Relaxed structures from a DFT study of a recoiling S atom in MoS2; 2H polytype, bonded to 3 Mo, 150-atom cell at 0 K, at r2SCAN+rVV10's lattice, 128° from pointing at a bonded neighbour, on a line that passes 0.2 Å from the Mo atom 4.7 Å ahead

They can include metastable forms, forms that only their symmetry keeps from distorting, and reference structures, such as a clean host or a free molecule. Many lattices were held, and may come from another functional. Learned potentials proposed many of the starting structures, and made any amorphous part.

A supercell after a recoil (50 Mo and 100 S atoms), relaxed in r2SCAN:
150
Lattice="6.3464 5.4961 -12.4355 1.5866 8.2442 12.4355 15.8659 0 0" pbc="T T T"
S 14.265 6.408 -10.972
S 17.418 6.402 -10.974
S 11.082 6.418 -10.91
S 20.63 6.433 -10.87
S 7.87 6.446 -10.648
Mo 11.125 4.569 -9.371
Mo 14.279 4.581 -9.403
Mo 17.433 4.588 -9.389
Mo 12.714 7.334 -9.403
Mo 15.84 7.338 -9.424
Mo 18.957 7.349 -9.418
Mo 7.976 4.518 -9.26
Mo 20.602 4.599 -9.317
Mo 9.593 7.322 -9.261
Mo 22.067 7.411 -9.191
S 14.295 6.417 -7.853
S 17.393 6.432 -7.852
S 9.603 3.54 -7.799
S 6.324 3.662 -7.761
S 12.716 3.651 -7.837
S 15.853 3.672 -7.836
S 18.996 3.667 -7.802
S 11.254 6.403 -7.801
S 20.4 6.435 -7.8
S 8.591 6.034 -7.432
S 6.973 6.962 -6.796
S 4.819 4.647 -4.664
S 11.111 4.583 -4.696
S 14.296 4.579 -4.709
S 17.482 4.582 -4.706
S 12.697 7.326 -4.697
S 15.898 7.325 -4.705
S 19.142 7.327 -4.669
S 7.906 9.998 -4.664
S 20.681 9.996 -4.668
S 11.093 10.057 -4.678
S 14.292 10.069 -4.698
S 17.494 10.057 -4.689
S 7.912 4.628 -4.646
S 9.472 7.329 -4.646
Mo 12.709 3.66 -3.155
Mo 15.886 3.661 -3.159
Mo 14.3 6.409 -3.154
Mo 3.196 3.674 -3.143
Mo 6.359 3.691 -3.107
Mo 9.533 3.668 -3.136
Mo 4.822 6.436 -3.075
Mo 7.906 6.432 -3.075
Mo 11.113 6.406 -3.136
Mo 17.488 6.407 -3.149
Mo 6.36 9.102 -3.075
Mo 9.504 9.143 -3.107
Mo 19.084 9.139 -3.118
Mo 12.703 9.153 -3.143
Mo 15.889 9.152 -3.15
S 3.181 1.832 -1.595
S 6.359 1.828 -1.584
S 9.541 1.825 -1.595
S 12.713 1.824 -1.606
S 15.882 1.827 -1.606
S 4.76 4.596 -1.556
S 7.961 4.594 -1.555
S 11.13 4.572 -1.594
S 14.301 4.575 -1.606
S 17.467 4.576 -1.601
S 9.525 7.304 -1.554
S 12.714 7.32 -1.595
S 15.891 7.319 -1.602
S 19.065 7.305 -1.561
S 7.92 10.076 -1.556
S 11.118 10.072 -1.584
S 14.298 10.069 -1.598
S 17.472 10.069 -1.593
S 20.661 10.073 -1.561
S 6.363 7.323 -1.519
S 6.304 3.685 1.498
S 9.478 3.682 1.463
S 12.656 3.685 1.451
S 4.734 6.412 1.526
S 7.895 6.434 1.494
S 11.069 6.44 1.462
S 14.27 6.447 1.46
S 17.448 6.394 1.527
S 6.332 9.181 1.528
S 9.479 9.186 1.501
S 12.688 9.175 1.465
S 15.871 9.165 1.487
S 19.037 9.161 1.515
S 11.089 11.925 1.527
S 14.273 11.912 1.488
S 17.453 11.901 1.488
S 20.639 11.92 1.53
S 3.142 3.635 1.572
S 15.85 3.648 1.564
S 7.941 11.948 1.575
Mo 7.907 4.596 3.036
Mo 11.067 4.603 3.006
Mo 14.221 4.64 3.016
Mo 9.493 7.342 3.037
Mo 12.671 7.345 3.012
Mo 15.848 7.342 3.044
Mo 11.111 10.053 3.035
Mo 14.278 10.076 3.032
Mo 4.736 4.587 3.088
Mo 17.424 4.59 3.116
Mo 6.326 7.338 3.069
Mo 19.023 7.336 3.076
Mo 7.913 10.092 3.09
Mo 17.444 10.081 3.053
Mo 20.61 10.084 3.078
S 6.353 3.67 4.605
S 9.5 3.677 4.569
S 12.628 3.703 4.564
S 15.734 3.847 4.634
S 4.747 6.424 4.631
S 7.923 6.417 4.602
S 11.086 6.422 4.57
S 17.427 6.447 4.631
S 14.234 6.453 4.582
S 9.517 9.15 4.606
S 12.697 9.143 4.583
S 6.328 9.161 4.632
S 15.851 9.167 4.598
S 19.019 9.17 4.624
S 3.163 3.684 4.673
S 3.181 7.309 7.735
S 6.356 7.325 7.741
S 9.535 7.325 7.738
S 12.713 7.31 7.731
S 15.881 7.309 7.729
S 4.784 10.084 7.736
S 11.113 10.081 7.739
S 14.292 10.071 7.726
S 17.471 10.071 7.724
S 7.946 10.101 7.758
Mo 1.592 6.394 9.291
Mo 4.767 6.405 9.293
Mo 7.948 6.407 9.288
Mo 11.128 6.403 9.286
Mo 14.304 6.392 9.286
Mo 3.189 9.155 9.28
Mo 6.359 9.162 9.294
Mo 9.534 9.16 9.293
Mo 12.709 9.152 9.281
Mo 15.883 9.152 9.275
S 3.18 7.327 10.84
S 6.359 7.324 10.842
S 9.538 7.321 10.837
S 12.716 7.319 10.834
S 15.88 7.325 10.834
